Relaxed structures from a DFT study of an interstitial O2 molecule in amorphous In2O3

They can include metastable forms and reference structures, such as a clean host or a free molecule. Learned potentials proposed many of the starting structures, and made any amorphous part.

A periodic cell (In72O110, net moment 2 μB), relaxed in r2SCAN:
182
Lattice="13.4489 0 0 0 13.4489 0 0 0 13.4489" pbc="T T T"
O 9.067 3.912 0.244
In 2.131 12.57 0.214
In 2.287 7.632 0.26
In 5.017 10.313 0.296
In 13.251 10.453 0.416
O 9.654 0.584 0.525
O 3.981 6.485 0.51
O 6.737 1.701 0.564
In 10.644 8.346 0.883
O 3.283 0.68 1.016
O 12.125 1.71 0.972
O 7.047 7.511 1.12
O 3.349 11.228 1.088
In 8.527 12.019 1.13
In 7.937 5.503 1.236
O 6.969 10.591 1.227
In 11.617 13.115 1.236
In 10.163 2.535 1.338
O 1.352 9.157 1.339
O 0.994 6.354 1.399
O 0.379 12.365 1.422
In 2.129 2.272 1.587
In 12.659 5.057 1.651
O 3.496 3.885 1.757
O 4.505 8.989 1.846
O 10.37 11.589 1.942
O 12.215 9.473 1.972
O 11.59 6.791 2.056
In 5.064 7.046 2.201
O 5.367 12.823 2.154
O 0.66 3.659 2.269
In 7.256 1.442 2.622
O 6.146 5.141 2.572
In 7.461 9.098 2.601
O 9.525 8.709 2.735
In 2.827 9.984 2.734
O 11.304 3.727 2.785
In 13.426 7.915 2.813
O 8.785 2.726 2.913
O 4.404 12.858 2.884
O 7.895 12.982 2.861
In 1.988 5.199 2.966
O 8.851 5.655 3.205
O 1.355 1.278 3.329
In 12.78 2.289 3.264
O 11.971 0.32 3.4
In 4.762 3.821 3.466
In 10.999 10.255 3.46
In 0.546 12.787 3.538
O 3.524 6.456 3.603
O 5.548 1.955 3.672
O 0.218 5.983 3.87
In 10.379 6.989 3.861
O 6.404 7.684 3.884
O 1.399 8.797 4.082
O 2.12 11.566 4.072
In 9.803 3.845 4.388
In 7.055 5.795 4.41
O 12.729 11.289 4.407
O 2.893 3.748 4.478
O 11.846 8.434 4.474
O 7.325 10.143 4.471
O 3.904 9.678 4.585
In 7.691 12.262 4.838
O 9.841 11.28 4.898
O 5.576 12.548 5.104
O 13.371 3.089 5.166
In 2.882 7.726 5.204
In 1.831 2.028 5.29
In 11.447 12.753 5.285
O 5.495 4.586 5.378
O 10.955 5.445 5.362
In 5.703 9.107 5.438
O 7.719 0.869 5.466
In 3.693 11.82 5.518
In 5.584 1.084 5.584
O 10.462 2.24 5.61
In 0.832 10.226 5.554
O 0.091 0.281 5.74
In 13.211 5.279 5.74
O 9.488 7.757 5.742
O 8.212 4.672 5.764
O 3.351 0.662 6.082
In 8.78 9.728 6.077
In 3.526 4.747 6.33
O 4.691 7.414 6.292
O 1.937 6.063 6.359
In 11.499 8.325 6.56
In 12.15 2.315 6.821
O 2.016 8.812 6.857
O 12.73 9.954 6.906
O 2.036 11.446 6.873
O 7.885 11.476 6.91
In 9.092 1.313 7
In 9.387 5.942 7.041
O 4.763 10.623 6.964
O 2.356 3.071 7.116
O 7.12 8.758 7.126
O 10.59 13.099 7.091
In 6.61 4.088 7.207
O 12.893 6.895 7.194
O 5.509 2.228 7.333
In 0.992 13.134 7.533
O 12.859 4.175 7.566
O 10.172 10.047 7.826
O 4.744 5.055 8.032
O 7.436 5.935 8.128
In 5.699 7.207 8.069
In 1.341 7.327 8.15
In 3.624 1.613 8.162
O 8.059 2.903 8.197
In 3.242 9.911 8.196
In 6.473 10.572 8.21
O 0.037 1.521 8.286
O 10.493 7.373 8.301
O 10.76 1.866 8.459
O 10.242 4.714 8.494
In 9.313 12.008 8.484
O 8.15 0.26 8.613
In 0.98 3.445 8.786
In 12 5.732 8.81
In 12.213 10.377 8.826
O 2.413 0.092 9.031
O 5.249 9.025 9.089
O 13.143 12.222 9.057
O 0.822 5.672 9.313
In 6.77 1.616 9.365
In 9.285 8.723 9.37
O 2.806 8.166 9.528
In 11.939 0.624 9.678
O 2.919 3.031 9.673
In 9.653 3.104 9.686
O 0.144 8.954 9.678
O 8.186 10.5 9.736
O 5.836 11.835 9.713
O 4.872 1.063 9.827
O 2.723 11.019 9.965
In 4.378 4.555 10.075
O 6.304 3.759 10.34
In 7.424 5.63 10.252
O 5.442 6.465 10.277
O 10.451 12.58 10.328
O 10.987 9.542 10.391
In 4.11 12.654 10.396
O 8.221 7.523 10.738
In 1.106 12.549 10.651
O 0.414 3.479 10.872
O 11.835 6.09 10.921
In 4.714 8.275 10.931
In 1.816 9.367 11.025
O 8.048 1.716 11.113
O 8.926 4.479 11.096
O 13.332 0.663 11.229
In 12.421 8.04 11.172
O 10.904 2.049 11.265
In 6.958 11.295 11.348
In 0.984 5.409 11.388
In 2.511 2.245 11.563
O 3.045 4.929 11.693
O 2.706 0.049 11.794
In 9.551 0.479 11.848
O 0.975 7.414 11.985
In 10.445 10.852 11.955
O 6.193 9.42 12.105
O 1.096 11.05 12.219
In 12.766 2.38 12.427
In 7.358 3.161 12.435
In 10.407 5.2 12.365
O 3.425 8.973 12.375
O 8.577 12.085 12.396
O 5.309 12.296 12.442
O 4.417 2.602 12.467
In 7.864 8.168 12.718
O 12.028 9.017 12.867
O 11.854 11.906 12.974
O 6.482 4.898 13.13
O 1.288 2.404 13.177
O 12.102 4.357 13.201
O 9.311 9.563 13.174
In 5.014 0.77 13.335
In 4.383 4.554 13.36
O 9.43 6.716 13.43

A periodic cell (In72O110, net moment 2 μB), relaxed in HSE06:
182
Lattice="13.4489 0 0 0 13.4489 0 0 0 13.4489" pbc="T T T"
O 9.024 3.902 0.249
In 2.258 7.606 0.226
In 2.188 12.466 0.167
In 5.137 10.37 0.401
In 13.265 10.408 0.409
O 9.699 0.608 0.511
O 3.934 6.458 0.564
O 6.742 1.722 0.698
O 3.226 0.702 0.84
O 12.188 1.691 0.908
In 10.678 8.322 0.879
O 7.063 7.511 1.127
O 3.424 11.237 1.142
In 7.941 5.513 1.232
In 8.559 12.059 1.175
In 11.651 13.116 1.182
In 10.233 2.575 1.289
O 1.394 9.148 1.324
O 7.066 10.58 1.294
O 0.971 6.354 1.408
O 0.422 12.336 1.373
In 2.095 2.275 1.495
In 12.658 5.052 1.634
O 3.508 3.839 1.75
O 4.566 9.007 1.878
O 12.236 9.468 1.989
O 10.399 11.635 1.966
O 11.601 6.779 2.075
O 0.678 3.654 2.231
In 5.066 7.055 2.203
O 5.168 12.924 2.363
O 6.142 5.153 2.571
In 7.494 9.069 2.642
In 7.331 1.47 2.72
O 9.552 8.704 2.722
In 2.846 9.964 2.734
O 11.356 3.71 2.783
In 13.429 7.899 2.824
O 8.895 2.701 2.916
In 1.996 5.201 2.947
O 7.834 12.97 2.882
O 4.191 13.167 2.992
O 8.855 5.658 3.197
O 1.376 1.266 3.307
In 12.815 2.275 3.253
O 12.022 0.313 3.365
In 4.773 3.831 3.462
In 11.009 10.255 3.453
In 0.552 12.765 3.464
O 3.512 6.475 3.589
O 5.625 2.017 3.74
O 0.248 5.968 3.885
In 10.38 6.996 3.856
O 6.413 7.675 3.9
O 2.116 11.565 4.049
O 1.401 8.807 4.067
In 9.845 3.847 4.392
In 7.069 5.787 4.396
O 12.739 11.308 4.405
O 2.918 3.778 4.473
O 11.853 8.428 4.473
O 7.328 10.131 4.503
O 3.911 9.69 4.599
O 9.848 11.248 4.898
In 7.649 12.243 4.858
O 13.413 3.072 5.14
O 5.541 12.556 5.138
In 2.879 7.737 5.19
In 1.876 2.076 5.253
O 10.957 5.464 5.335
In 11.436 12.747 5.276
O 5.5 4.627 5.378
In 5.704 9.106 5.448
O 7.714 0.844 5.474
In 0.8 10.223 5.54
In 3.667 11.808 5.522
In 5.587 1.085 5.606
O 10.469 2.26 5.629
In 13.193 5.252 5.729
O 9.495 7.784 5.74
O 13.365 0.326 5.84
O 8.223 4.696 5.763
O 3.328 0.71 6.063
In 8.786 9.746 6.119
In 3.536 4.768 6.326
O 1.96 6.078 6.337
O 4.663 7.464 6.326
In 11.51 8.297 6.548
In 12.198 2.236 6.786
O 1.975 8.823 6.817
O 1.983 11.475 6.826
O 12.705 9.932 6.912
O 7.848 11.472 6.938
In 9.089 1.311 6.999
In 9.378 5.981 7.034
O 4.731 10.648 7.008
O 10.501 13.083 7.047
O 2.35 3.109 7.124
O 7.1 8.773 7.131
In 6.62 4.101 7.198
O 12.888 6.865 7.187
O 5.495 2.266 7.311
O 12.853 4.141 7.532
In 0.938 13.128 7.54
O 10.147 10.092 7.885
O 4.74 5.068 8.022
In 3.597 1.663 8.128
O 7.429 5.941 8.126
In 5.699 7.215 8.076
In 1.353 7.298 8.091
O 8.065 2.91 8.202
In 3.215 9.867 8.164
In 6.452 10.562 8.244
O 0.035 1.51 8.341
O 10.483 7.409 8.284
O 10.777 1.848 8.428
O 10.258 4.755 8.451
In 9.274 12.031 8.499
O 8.135 0.294 8.643
In 0.936 3.42 8.8
In 12.025 5.714 8.81
In 12.195 10.355 8.832
O 2.41 0.098 8.971
O 5.246 9.014 9.112
O 13.106 12.212 9.077
O 0.841 5.67 9.271
In 6.766 1.66 9.406
O 2.784 8.153 9.448
In 9.304 8.738 9.416
In 9.714 3.149 9.609
In 11.912 0.639 9.708
O 2.863 3.027 9.725
O 0.118 8.958 9.709
O 4.843 1.067 9.764
O 8.16 10.507 9.774
O 5.791 11.792 9.78
O 2.652 11.001 9.892
In 4.388 4.564 10.04
In 7.426 5.617 10.245
In 4.027 12.648 10.191
O 6.29 3.765 10.291
O 5.46 6.476 10.269
O 10.413 12.607 10.349
O 10.995 9.553 10.434
O 8.219 7.512 10.75
In 1.051 12.515 10.663
O 0.146 3.623 10.786
O 11.706 6.13 10.878
In 4.771 8.283 10.962
In 1.824 9.324 10.973
O 8.913 4.426 11.061
O 13.319 0.658 11.246
O 10.85 2.038 11.218
In 12.426 8.005 11.18
O 7.848 1.604 11.258
In 1.104 5.36 11.32
In 6.949 11.312 11.397
In 2.722 2.099 11.579
O 3.135 4.95 11.675
O 2.733 13.395 11.716
In 9.492 0.507 11.845
O 0.993 7.33 11.945
In 10.411 10.897 11.938
O 6.209 9.423 12.163
O 1.125 11.02 12.213
In 10.366 5.196 12.331
O 3.39 8.903 12.317
In 12.796 2.422 12.376
O 8.589 12.081 12.437
O 4.554 2.569 12.488
In 7.32 3.134 12.508
O 5.435 12.268 12.625
In 7.896 8.171 12.733
O 12.135 8.883 12.928
O 1.377 2.591 13.025
O 11.872 11.83 12.981
O 6.471 4.893 13.135
O 9.382 9.521 13.135
O 11.957 4.283 13.266
In 5.109 0.735 13.408
In 4.392 4.551 13.373
O 9.431 6.697 13.436

A periodic cell (In72O110, charge -1, net moment 1 μB), relaxed in r2SCAN:
182
Lattice="13.4489 0 0 0 13.4489 0 0 0 13.4489" pbc="T T T"
In 5.206 0.681 0.155
O 9.057 3.87 0.225
In 2.307 7.624 0.198
In 2.262 12.471 0.237
In 5.182 10.366 0.431
In 13.301 10.42 0.39
O 9.738 0.584 0.503
O 3.99 6.473 0.516
O 6.854 1.707 0.801
In 10.692 8.315 0.843
O 12.232 1.7 0.899
O 3.359 0.637 1.061
O 7.092 7.47 1.135
In 7.978 5.472 1.222
In 8.573 12.057 1.155
In 11.689 13.106 1.164
In 10.213 2.526 1.296
O 1.424 9.17 1.294
O 7.125 10.528 1.289
O 3.534 11.305 1.257
In 2.149 2.255 1.438
O 1.005 6.372 1.364
O 0.454 12.342 1.381
In 12.677 5.056 1.606
O 3.515 3.864 1.725
O 4.556 8.957 1.831
O 10.427 11.606 1.924
O 11.613 6.779 2.038
O 12.258 9.457 1.952
O 0.705 3.643 2.136
In 5.1 7.022 2.191
O 6.168 5.098 2.547
In 7.532 9.026 2.638
O 11.351 3.717 2.739
O 9.589 8.682 2.708
In 2.866 9.95 2.724
In 0 7.89 2.789
O 7.773 12.922 2.842
In 7.325 1.444 2.888
O 8.889 2.7 2.932
In 2.015 5.186 2.899
O 1.358 1.278 3.244
In 12.827 2.274 3.17
O 8.88 5.636 3.193
O 11.994 0.312 3.338
In 4.764 3.797 3.449
In 11.032 10.243 3.431
In 0.561 12.783 3.495
O 3.541 6.443 3.571
O 5.518 1.942 3.736
O 0.231 5.931 3.818
In 10.41 6.977 3.843
O 6.431 7.637 3.892
O 1.402 8.779 4.049
O 2.106 11.536 4.047
O 2.886 3.784 4.446
In 9.867 3.845 4.383
In 7.078 5.744 4.391
O 12.738 11.293 4.378
O 11.881 8.416 4.46
O 3.914 9.62 4.546
O 7.338 10.088 4.491
In 7.591 12.205 4.809
O 5.47 12.557 4.805
O 9.847 11.247 4.856
O 13.372 3.071 5.094
In 1.836 2.068 5.213
In 2.895 7.716 5.169
In 11.424 12.749 5.245
O 10.983 5.446 5.331
O 7.666 0.852 5.397
O 5.5 4.582 5.361
In 5.718 9.07 5.442
In 0.825 10.222 5.518
In 3.687 11.793 5.461
In 5.504 1.016 5.639
O 10.442 2.208 5.591
In 13.23 5.259 5.707
O 9.498 7.758 5.711
O 13.43 0.281 5.768
O 8.232 4.655 5.763
O 3.266 0.717 5.956
In 8.803 9.734 6.095
In 3.523 4.752 6.305
O 1.932 6.067 6.308
O 4.695 7.404 6.294
In 11.513 8.307 6.542
In 12.161 2.257 6.759
O 1.996 8.813 6.799
O 2.04 11.469 6.837
O 12.726 9.951 6.884
O 4.787 10.515 6.865
O 7.889 11.482 6.883
In 9.04 1.292 6.976
In 9.373 5.967 7.029
O 10.505 13.083 7.034
O 2.324 3.093 7.102
In 6.599 4.096 7.208
O 12.893 6.869 7.173
O 7.16 8.776 7.182
O 5.45 2.284 7.36
O 12.858 4.141 7.508
O 5.761 12.959 7.532
In 0.959 13.125 7.534
O 10.172 10.069 7.835
O 4.491 12.985 7.934
O 4.727 5.112 7.99
In 3.568 1.637 8.138
O 7.437 5.924 8.127
In 5.73 7.245 8.07
In 1.344 7.317 8.103
In 3.25 9.877 8.129
O 8.036 2.881 8.193
In 6.441 10.668 8.224
O 13.444 1.505 8.286
O 10.488 7.386 8.274
O 10.74 1.836 8.399
O 10.258 4.714 8.427
In 9.296 12.023 8.489
O 8.114 0.283 8.667
In 0.933 3.405 8.791
In 12.026 5.692 8.795
In 12.206 10.36 8.811
O 2.272 0.199 9.113
O 5.241 9.065 9.073
O 13.117 12.21 9.067
O 0.856 5.664 9.27
In 6.691 1.655 9.416
O 2.816 8.142 9.447
In 9.268 8.729 9.359
In 9.682 3.12 9.607
O 0.135 8.92 9.645
In 11.909 0.633 9.672
O 2.869 3.08 9.694
O 8.181 10.525 9.744
O 2.632 11 9.847
O 5.769 11.676 9.942
O 4.745 1.169 10.037
In 4.349 4.64 9.997
In 4.02 12.626 10.161
O 6.242 3.767 10.261
In 7.41 5.599 10.267
O 5.461 6.51 10.254
O 10.436 12.583 10.316
O 10.994 9.524 10.384
O 0.081 3.625 10.744
O 8.219 7.501 10.723
In 1.056 12.538 10.7
O 11.714 6.109 10.864
In 4.783 8.337 10.938
In 1.827 9.327 10.949
O 8.903 4.406 11.056
In 12.431 7.993 11.143
O 7.842 1.588 11.246
O 10.849 2.044 11.204
O 13.263 0.628 11.259
In 1.079 5.333 11.338
In 3.004 2.017 11.497
In 7.021 11.271 11.462
O 3.135 4.947 11.685
In 9.517 0.501 11.821
O 2.796 13.329 11.798
O 0.998 7.339 11.928
In 10.474 10.853 11.93
O 6.239 9.384 12.177
O 1.164 11.006 12.214
In 10.393 5.139 12.309
O 3.407 8.959 12.315
In 12.879 2.402 12.365
O 8.674 12.067 12.433
In 7.266 3.08 12.534
O 4.719 2.551 12.616
In 7.905 8.116 12.722
O 5.594 12.247 12.791
O 1.53 2.475 12.912
O 12.115 8.949 12.862
O 11.925 11.85 12.94
O 6.524 4.929 13.078
O 9.377 9.501 13.108
O 12.064 4.304 13.202
In 4.432 4.562 13.356
O 9.462 6.666 13.415

A periodic cell (In72O110, charge -1, net moment 1 μB), relaxed in HSE06:
182
Lattice="13.4489 0 0 0 13.4489 0 0 0 13.4489" pbc="T T T"
In 5.203 0.694 0.183
O 9.048 3.867 0.238
In 2.281 7.598 0.167
In 2.28 12.442 0.203
In 13.317 10.385 0.372
O 9.747 0.594 0.491
O 3.96 6.461 0.546
In 5.262 10.413 0.502
In 10.724 8.296 0.842
O 6.828 1.716 0.856
O 12.233 1.683 0.881
O 3.341 0.622 1.039
O 7.11 7.478 1.129
In 11.7 13.099 1.142
In 7.983 5.49 1.219
O 3.542 11.282 1.228
In 8.595 12.085 1.183
In 10.235 2.535 1.29
O 1.454 9.154 1.275
O 7.195 10.526 1.328
O 0.472 12.322 1.339
In 2.153 2.246 1.433
O 0.99 6.363 1.373
In 12.679 5.04 1.6
O 3.521 3.847 1.731
O 4.617 8.986 1.857
O 12.278 9.452 1.957
O 10.439 11.638 1.953
O 0.715 3.634 2.136
O 11.625 6.761 2.05
In 5.097 7.038 2.188
O 6.161 5.123 2.554
O 11.374 3.696 2.743
O 9.607 8.671 2.696
In 7.557 9.013 2.662
In 2.878 9.94 2.705
In 0.003 7.874 2.796
In 7.349 1.449 2.924
O 8.926 2.679 2.941
In 2.019 5.193 2.892
O 7.771 12.927 2.868
In 12.842 2.258 3.176
O 8.878 5.639 3.186
O 12.037 0.297 3.329
O 1.364 1.265 3.259
In 4.776 3.813 3.45
In 11.048 10.235 3.423
In 0.569 12.758 3.429
O 3.527 6.47 3.552
O 5.549 1.979 3.756
O 0.255 5.923 3.836
In 10.412 6.978 3.838
O 6.442 7.642 3.896
O 1.403 8.79 4.03
O 2.113 11.538 4.008
O 2.909 3.814 4.445
In 9.877 3.847 4.386
In 7.082 5.751 4.383
O 12.76 11.302 4.375
O 11.887 8.404 4.453
O 3.917 9.63 4.541
O 7.335 10.093 4.505
In 7.536 12.203 4.828
O 5.429 12.573 4.812
O 9.885 11.191 4.871
O 13.393 3.051 5.091
In 1.869 2.117 5.198
In 2.892 7.728 5.152
O 10.981 5.456 5.306
In 11.422 12.715 5.259
O 7.641 0.837 5.411
O 5.503 4.61 5.364
In 5.714 9.073 5.445
In 3.667 11.77 5.443
In 0.805 10.218 5.507
In 5.481 1.029 5.635
O 10.429 2.25 5.624
In 13.207 5.234 5.697
O 9.509 7.779 5.714
O 8.231 4.69 5.761
O 13.275 0.3 5.881
O 3.251 0.762 5.957
In 8.803 9.748 6.118
In 3.534 4.77 6.311
O 1.952 6.079 6.297
O 4.678 7.431 6.301
In 11.519 8.292 6.527
In 12.176 2.207 6.756
O 1.968 8.825 6.762
O 2.001 11.498 6.79
O 12.705 9.935 6.888
O 4.766 10.515 6.88
O 7.854 11.473 6.896
In 9.027 1.296 6.975
In 9.36 5.997 7.028
O 10.416 13.075 6.995
O 2.331 3.123 7.107
In 6.601 4.104 7.203
O 12.886 6.851 7.161
O 7.138 8.781 7.168
O 5.436 2.304 7.335
O 12.851 4.122 7.492
O 5.744 12.96 7.541
In 0.923 13.126 7.552
O 10.152 10.107 7.882
O 4.495 12.996 7.908
O 4.731 5.127 7.992
In 3.563 1.658 8.129
O 7.429 5.933 8.127
In 5.719 7.242 8.066
In 1.348 7.293 8.051
In 3.225 9.859 8.104
O 8.032 2.891 8.19
In 6.423 10.638 8.242
O 13.443 1.517 8.339
O 10.477 7.416 8.263
O 10.745 1.822 8.391
O 10.261 4.743 8.401
In 9.259 12.045 8.494
O 8.114 0.316 8.698
In 0.924 3.401 8.787
In 12.029 5.692 8.779
In 12.195 10.351 8.815
O 2.268 0.2 9.088
O 5.234 9.037 9.084
O 13.096 12.205 9.083
O 0.849 5.653 9.238
In 6.699 1.685 9.449
O 2.775 8.142 9.367
In 9.288 8.751 9.393
In 9.705 3.145 9.565
In 11.892 0.647 9.697
O 2.866 3.084 9.704
O 0.112 8.933 9.67
O 8.158 10.533 9.76
O 2.611 10.996 9.804
O 4.743 1.167 10.003
In 4.371 4.634 9.99
O 5.72 11.64 9.962
In 3.988 12.631 10.1
O 6.25 3.78 10.235
In 7.421 5.604 10.257
O 5.475 6.511 10.266
O 10.408 12.603 10.334
O 11 9.537 10.417
O 8.212 7.515 10.732
In 1.04 12.537 10.7
O 0.107 3.635 10.762
O 11.684 6.119 10.834
In 1.838 9.314 10.902
O 8.921 4.413 11.027
In 4.848 8.345 10.965
In 12.437 7.976 11.146
O 10.822 2.045 11.178
O 13.241 0.615 11.278
O 7.777 1.571 11.315
In 1.143 5.325 11.284
In 3.017 2.005 11.492
In 7.003 11.303 11.468
O 3.174 4.945 11.676
In 9.486 0.522 11.817
O 2.797 13.316 11.767
O 1.009 7.292 11.899
In 10.443 10.895 11.913
O 6.257 9.41 12.215
O 1.173 10.997 12.192
In 10.39 5.14 12.295
O 3.382 8.884 12.25
In 12.898 2.405 12.366
O 8.662 12.072 12.45
O 4.706 2.54 12.627
In 7.273 3.061 12.61
In 7.938 8.139 12.732
O 1.544 2.453 12.909
O 12.198 8.839 12.908
O 5.653 12.268 12.863
O 11.917 11.792 12.962
O 6.512 4.896 13.114
O 9.437 9.482 13.089
O 12.014 4.271 13.223
In 4.428 4.56 13.367
O 9.471 6.657 13.412

A periodic cell (In72O110, charge -2), relaxed in r2SCAN:
182
Lattice="13.4489 0 0 0 13.4489 0 0 0 13.4489" pbc="T T T"
O 9.104 3.926 0.258
In 2.345 7.711 0.256
In 4.99 10.401 0.386
In 13.261 10.457 0.356
In 2.144 12.886 0.429
O 6.678 1.828 0.471
O 4.002 6.505 0.49
O 9.618 0.589 0.56
In 10.639 8.335 0.873
O 12.073 1.666 1.016
O 7.074 7.497 1.119
O 3.218 11.288 1.103
In 8.44 11.998 1.115
In 7.945 5.503 1.223
O 3.656 0.65 1.253
O 1.296 9.166 1.321
In 11.55 13.057 1.301
In 10.135 2.521 1.371
O 1.03 6.382 1.377
O 6.946 10.531 1.357
O 0.342 12.317 1.445
In 2.411 2.297 1.497
In 12.701 5.053 1.659
O 4.306 8.943 1.725
O 3.569 4.011 1.804
O 12.195 9.485 1.94
O 11.617 6.782 2.03
O 10.264 11.569 1.994
O 0.764 3.623 2.085
In 5.077 7.075 2.167
In 7.153 1.466 2.498
O 6.199 5.181 2.55
In 7.551 9.05 2.613
In 2.742 10.034 2.722
O 11.326 3.706 2.783
In 13.433 7.916 2.769
O 9.573 8.658 2.753
O 7.7 12.986 2.785
O 8.752 2.675 2.925
In 2.023 5.205 2.92
In 12.85 2.253 3.091
O 8.894 5.637 3.183
O 1.368 1.256 3.26
O 11.958 0.297 3.398
In 4.819 3.901 3.515
In 11.007 10.232 3.466
O 3.546 6.473 3.579
In 0.504 12.779 3.553
O 5.599 2.039 3.708
O 0.204 5.901 3.818
O 6.399 7.723 3.841
In 10.424 6.94 3.857
O 1.375 8.766 4.072
O 2.079 11.586 4.133
In 9.81 3.774 4.401
In 7.124 5.851 4.38
O 12.715 11.263 4.423
O 2.903 3.764 4.462
O 11.862 8.395 4.468
O 3.835 9.653 4.511
O 7.345 10.101 4.534
O 5.428 12.602 4.717
In 7.596 12.235 4.777
O 9.817 11.253 4.883
O 13.311 3.063 5.067
In 1.764 2.114 5.197
In 2.916 7.7 5.191
O 5.514 4.849 5.33
In 5.641 9.184 5.326
In 11.401 12.714 5.314
O 10.956 5.405 5.354
O 7.749 0.784 5.492
In 5.667 1.046 5.587
In 0.856 10.201 5.56
In 3.694 11.904 5.569
O 10.403 2.207 5.679
O 8.219 4.63 5.734
In 13.203 5.204 5.713
O 9.452 7.733 5.699
O 13.282 0.285 5.857
In 8.803 9.735 6.136
O 2.809 0.58 6.174
O 1.999 6.04 6.336
O 4.803 7.554 6.312
In 3.566 4.654 6.352
In 11.513 8.276 6.552
In 12.167 2.196 6.786
O 5 2.657 6.761
O 2.03 8.769 6.824
O 12.749 9.894 6.892
O 4.843 10.527 6.853
O 2.076 11.401 6.911
O 7.867 11.48 6.905
In 9.37 5.913 7.018
In 9.051 1.235 7.074
O 2.177 3.166 7.095
In 6.569 4.076 7.139
O 10.524 13.055 7.118
O 12.897 6.808 7.155
O 5.361 13.198 7.317
In 1.071 13.158 7.493
O 12.809 4.101 7.554
O 7.49 8.738 7.615
O 10.212 10.057 7.812
In 3.479 1.692 7.956
O 4.743 5.123 8.042
O 7.443 5.854 8.107
In 5.786 7.238 8.09
In 1.326 7.26 8.11
O 7.851 2.77 8.205
In 3.292 9.837 8.151
In 6.464 10.657 8.241
O 0.075 1.525 8.324
O 10.493 7.332 8.253
O 5.143 0.53 8.541
O 10.773 1.822 8.494
O 10.161 4.657 8.499
In 9.341 11.973 8.553
O 8.212 0.219 8.784
In 0.955 3.429 8.842
In 11.942 5.678 8.779
In 12.227 10.339 8.818
O 13.189 12.187 9.015
O 2.431 0.181 9.131
O 5.194 9.04 9.057
In 9.137 8.711 9.229
O 0.788 5.567 9.317
O 2.796 8.052 9.462
In 6.772 1.471 9.637
O 0.091 8.774 9.554
In 12.029 0.59 9.689
O 2.994 2.934 9.684
In 9.609 3.021 9.688
O 8.223 10.565 9.827
O 2.717 10.971 9.877
O 5.727 11.618 9.889
In 4.382 4.57 10.045
In 7.457 5.595 10.24
O 5.529 6.492 10.246
In 4.123 12.773 10.199
O 10.943 9.485 10.336
O 10.568 12.543 10.349
O 6.284 3.712 10.432
O 8.277 7.476 10.722
In 1.153 12.383 10.656
O 11.832 6.039 10.898
In 4.751 8.278 10.938
In 1.793 9.258 10.906
O 5.311 0.916 11.033
O 0.137 0.708 11.118
O 8.302 1.794 11.12
O 0.655 3.42 11.134
O 8.967 4.462 11.096
In 12.374 8.018 11.139
O 11.074 1.953 11.305
In 1.096 5.456 11.384
In 2.296 1.94 11.495
In 6.963 11.257 11.465
O 3.171 5.244 11.59
In 9.682 0.414 11.883
In 10.457 10.767 11.943
O 2.793 13.265 11.85
O 0.927 7.423 11.998
O 0.806 10.781 11.963
O 6.199 9.344 12.156
O 3.388 8.976 12.295
In 7.448 3.19 12.43
In 10.46 5.173 12.368
O 8.654 12.064 12.412
In 12.825 2.266 12.539
In 7.87 8.122 12.687
O 3.833 2.667 12.767
O 11.954 9.025 12.826
O 5.6 12.155 12.83
O 11.791 11.932 12.995
In 5.033 0.788 13.107
O 6.497 4.913 13.096
O 12.134 4.287 13.226
O 9.267 9.548 13.209
In 4.383 4.606 13.297
O 1.251 1.552 13.381
O 9.459 6.691 13.418
